Relaxed structures: Mg3Al on amorphous SiO2

The learned potential PET-MAD made the oxide and the electrode by melting and quenching. DFT then relaxed the atoms toward forces of 0.1 eV/Å.

A periodic stack of oxide and electrode (Al14Mg42O68Si34), relaxed in r2SCAN:
158
Lattice="10.5 0 0 0 10.5 0 0 0 26.8341" pbc="T T T"
Si 7.556 9.353 0.121
O 7.091 7.807 0.344
O 2.398 7.626 0.536
O 5.528 5.623 0.659
Si 3.568 8.692 0.884
Si 5.305 4.067 1.04
O 6.787 3.437 1.198
O 9.427 4.205 1.215
Si 6.096 6.986 1.326
Si 0.349 4.979 1.378
O 4.818 7.94 1.581
O 7.95 9.987 1.551
O 1.62 4.035 1.705
O 3.134 9.844 1.914
Si 8.204 3.464 1.988
O 8.672 1.948 2.191
O 4.294 3.921 2.306
O 2.606 1.817 2.518
Si 2.775 3.415 2.646
O 0.166 6.046 2.58
Si 8.433 0.46 2.743
O 6.914 6.59 2.672
Si 2.922 0.36 3.136
O 9.836 10.393 3.264
O 7.891 4.212 3.396
Si 7.5 5.7 3.903
O 7.396 0.548 3.986
O 4.184 0.568 4.131
Si 10.431 6.555 4.094
O 1.78 10.242 4.079
O 2.543 3.893 4.166
O 0.252 8.116 4.162
Si 0.3 9.694 4.34
O 8.868 6.336 4.503
O 5.072 7.935 4.744
O 6.314 5.588 5.024
O 0.998 5.836 5.078
O 0.462 2.094 5.319
Si 2.283 4.915 5.384
Si 5.082 6.494 5.548
Si 7.153 0.627 5.589
O 3.659 5.757 5.624
Si 4.285 0.812 5.736
O 5.782 1.451 5.928
O 10.344 10.086 5.853
Si 5.464 8.79 6.109
O 6.877 9.576 6.063
Si 10.061 1.112 6.318
O 8.454 1.306 6.317
O 3.024 1.642 6.309
Si 1.599 2.392 6.497
O 4.303 9.851 6.471
O 1.91 3.967 6.657
O 5.46 7.345 6.973
O 0.536 1.646 7.604
Mg 5.502 7.087 9.051
Mg 4.152 4.306 9.722
Mg 0.353 1.417 9.846
Mg 2.897 9.244 9.906
Mg 10.417 8.845 9.973
Mg 1.878 6.316 10.064
Al 7.876 7.886 10.449
Mg 5.713 9.794 10.714
Al 8.412 0.31 10.885
Mg 6.282 2.312 11.195
Mg 3.174 1.562 11.268
Al 8.909 3.274 11.433
Al 1.142 3.718 11.401
Mg 6.882 5.305 11.385
Mg 9.833 6.093 11.623
Mg 4.168 7.078 11.629
Al 4.324 4 12.436
Mg 1.594 8.37 12.427
Al 6.563 8.014 12.686
Mg 9.307 8.8 12.832
Mg 9.813 1.263 13.176
Mg 2.138 5.616 13.334
Mg 7.03 0.225 13.419
Mg 4.107 9.53 13.453
Al 4.743 1.766 13.816
Mg 2.001 2.549 13.787
Mg 7.041 3.546 13.941
Mg 10.059 4.162 13.913
Al 5.351 6.016 13.882
Mg 8.325 6.374 14.428
Al 1.316 10.227 14.575
Al 4.126 4.004 15.284
Mg 0.582 7.447 15.363
Mg 6.339 8.193 15.464
Mg 9.042 9.605 15.626
Al 7.937 1.612 15.788
Al 3.435 6.634 15.751
Mg 0.112 1.961 15.991
Mg 5.553 0.231 16.055
Mg 1.375 4.676 16.175
Al 3.24 9.164 16.25
Mg 3.071 1.613 16.286
Al 6.183 5.494 16.328
Mg 8.711 4.199 16.504
Mg 5.906 2.793 17.31
Mg 8.475 7.175 17.444
Mg 1.023 10.192 17.508
Mg 5.045 7.788 17.989
Mg 3.776 4.838 18.09
Mg 7.38 10.015 18.248
Mg 1.812 7.336 18.368
Mg 1.634 2.766 18.508
Mg 4.083 0.149 18.814
O 8.504 5.937 19.109
Mg 6.599 5.42 19.219
Si 9.932 9.143 19.281
O 0.036 7.495 19.648
Si 9.597 6.291 20.218
O 2.901 0.616 20.285
Mg 5.715 2.748 20.315
O 1.184 2.665 20.518
O 0.16 5.088 20.54
Mg 4.093 6.783 20.522
O 9.915 9.565 20.933
Si 2.1 1.464 21.306
Si 0.294 3.749 21.382
O 9.338 3.14 21.643
O 8.887 6.619 21.661
O 3.084 2.421 22.245
O 6.816 2.774 22.162
O 0.989 0.752 22.277
Si 10.139 10.331 22.29
O 8.799 0.747 22.58
Si 8.382 2.268 22.582
O 3.925 7.548 22.637
O 6.71 7.737 22.702
O 1.037 3.944 22.825
Si 7.95 6.7 22.946
O 3.41 5.037 22.989
Si 2.585 3.637 23.191
O 7.241 5.283 23.312
Si 5.334 7.958 23.482
Si 6.846 3.756 23.554
O 10.208 9.378 23.597
Si 3.56 6.397 23.839
O 8.176 2.939 24.077
O 5.303 9.438 24.082
O 8.796 7.233 24.226
O 5.496 3.57 24.377
O 4.979 6.773 24.593
O 2.894 3.202 24.72
Si 9.632 8.501 24.809
O 2.352 6.547 24.881
O 4.548 1.187 25.106
Si 4.37 2.77 25.233
Si 5.029 10.207 25.48
O 0.393 8.033 25.69
O 8.713 9.36 25.835
Si 1.481 6.982 26.196
O 3.91 9.39 26.298
O 6.356 10.275 26.384
O 4.518 3.249 26.743
O 0.706 5.712 26.819

A periodic stack of oxide and electrode (Al14Mg42O68Si34), relaxed in r2SCAN:
158
Lattice="10.5 0 0 0 10.5 0 0 0 27.7607" pbc="T T T"
O 8.342 8.237 0.52
Si 9.748 7.432 0.703
Si 6.858 8.692 0.949
O 3.156 0.096 0.983
Si 5.833 1.113 1.474
O 0.156 8.505 1.459
O 9.944 6.063 1.595
O 6.654 10.219 1.575
O 6.452 2.539 2.043
O 6.512 7.547 2.01
O 1.045 0.221 2.236
O 2.053 5.86 2.274
O 4.204 4.178 2.361
Si 2.65 0.541 2.498
O 4.523 1.391 2.55
Si 0.501 5.495 2.715
Si 0.105 9.53 2.678
Si 5.093 2.947 2.924
O 0.436 3.883 2.904
Si 3.424 5.457 3.055
O 2.242 1.994 3.206
O 4.491 6.653 3.242
O 9.134 10.099 3.157
Si 6.013 7.162 3.464
O 3.161 9.906 3.59
Si 0.886 2.643 3.862
O 0.708 8.79 3.986
O 10.013 1.821 4.173
O 0.112 6.106 4.167
O 6.942 6.057 4.234
O 6.168 8.508 4.362
Si 9.054 0.546 4.5
O 5.325 3.213 4.48
O 2.947 5.102 4.54
O 7.503 0.93 4.898
Si 3.497 9.86 5.171
O 4.626 0.547 5.309
O 1.459 3.073 5.331
Si 0.566 9.171 5.544
O 9.811 10.207 5.702
Si 2.346 4.335 5.816
Si 7.278 5.917 5.842
Si 10.477 6.215 5.778
Si 6.164 0.772 5.877
O 4.213 8.578 5.919
Si 5.859 8.515 5.97
O 2.014 9.912 5.971
Si 5.308 3.51 6.091
O 8.895 5.828 6.115
O 0.242 7.756 6.275
O 6.416 4.654 6.381
O 1.193 5.326 6.468
O 3.759 3.863 6.568
O 6.595 7.217 6.582
O 5.945 2.14 6.732
O 6.444 9.868 6.659
Mg 2.071 10.458 8.474
Mg 2.481 7.649 9.561
Mg 10.081 8.523 9.558
Mg 7.462 1.316 9.962
Mg 4.319 1.961 10.084
Al 3.917 9.744 10.596
Al 6.394 3.839 10.677
Mg 8.12 6.3 10.817
Al 7.549 9.014 10.82
Mg 3.926 5.396 11.105
Mg 9.31 3.507 11.235
Mg 0.765 5.884 11.158
Mg 1.063 10.463 11.196
Mg 1.88 3.125 11.485
Al 5.342 7.798 11.592
Mg 5.849 0.263 12.15
Mg 8.969 0.414 12.344
Mg 2.549 8.19 12.628
Mg 9.975 8.169 12.551
Al 4.58 3.166 12.705
Mg 3.084 0.849 12.95
Mg 7.321 2.616 13.021
Mg 6.413 5.46 13.054
Mg 2.376 4.957 13.722
Mg 9.573 5.507 13.652
Mg 7.179 8.553 13.72
Mg 0.124 2.483 13.82
Al 0.647 10.143 14.156
Mg 4.431 7.243 14.848
Mg 5.37 1.139 14.926
Mg 8.424 0.723 15.277
Mg 1.285 7.406 15.296
Al 3.174 9.854 15.315
Mg 8.238 3.733 15.456
Mg 5.317 4.112 15.496
Mg 2.74 2.369 15.62
Al 7.089 6.472 15.697
Mg 9.156 8.626 15.926
Al 0.611 4.154 16.1
Al 2.942 5.353 16.511
Mg 6.104 9.246 16.523
Al 9.465 6.052 16.677
Mg 0.905 0.051 16.953
Al 6.725 1.893 17.188
Al 9.583 2.331 17.36
Mg 3.08 8.249 17.504
Mg 3.984 0.651 17.698
Mg 5.185 6.395 17.751
Mg 7.37 4.476 18.056
Al 0.351 7.826 18.058
Mg 4.514 3.438 18.162
Mg 1.72 2.687 18.401
Mg 8.624 10.418 18.401
Mg 7.797 7.56 18.709
Mg 10.258 4.818 18.951
Mg 2.489 5.657 19.337
O 8.172 9.334 19.967
Si 0.648 8.614 20.363
O 0.682 10.266 20.703
O 7.444 7.178 20.98
O 2.153 8.197 20.994
Si 8.414 8.528 21.322
O 3.155 5.844 21.421
O 9.977 8.097 21.471
O 5.684 5.219 21.621
O 4.835 7.755 21.602
O 1.394 1.979 21.909
Si 6.135 6.774 21.86
Si 3.241 7.453 21.867
Si 0.902 0.445 22.131
O 3.647 3.375 22.107
Si 4.224 4.865 22.236
O 7.859 9.06 22.768
Si 2.262 2.953 22.858
O 10.138 0.301 23.208
O 1.896 10.143 23.203
O 1.426 4.289 23.305
O 6.557 6.934 23.419
O 2.935 7.507 23.46
O 4.281 5.329 23.795
Si 7.29 8.236 24.05
O 2.655 2.198 24.231
Si 0.67 10.113 24.317
Si 3.501 6.507 24.614
O 10.363 5.89 24.733
Si 1.1 4.834 24.816
O 0.361 8.636 24.884
O 6.206 9.097 24.902
O 8.454 7.714 25.041
O 2.323 5.736 25.407
Si 9.989 7.348 25.38
O 0.884 0.699 25.518
Si 1.789 2.058 25.595
O 0.949 3.469 25.731
O 4.367 7.363 25.667
Si 5.105 8.757 26.05
O 4.016 9.955 26.26
O 2.839 1.829 26.797
O 10.233 7.139 26.962
Si 3.775 0.637 27.356
O 5.868 8.568 27.455
O 5.246 1.253 27.739
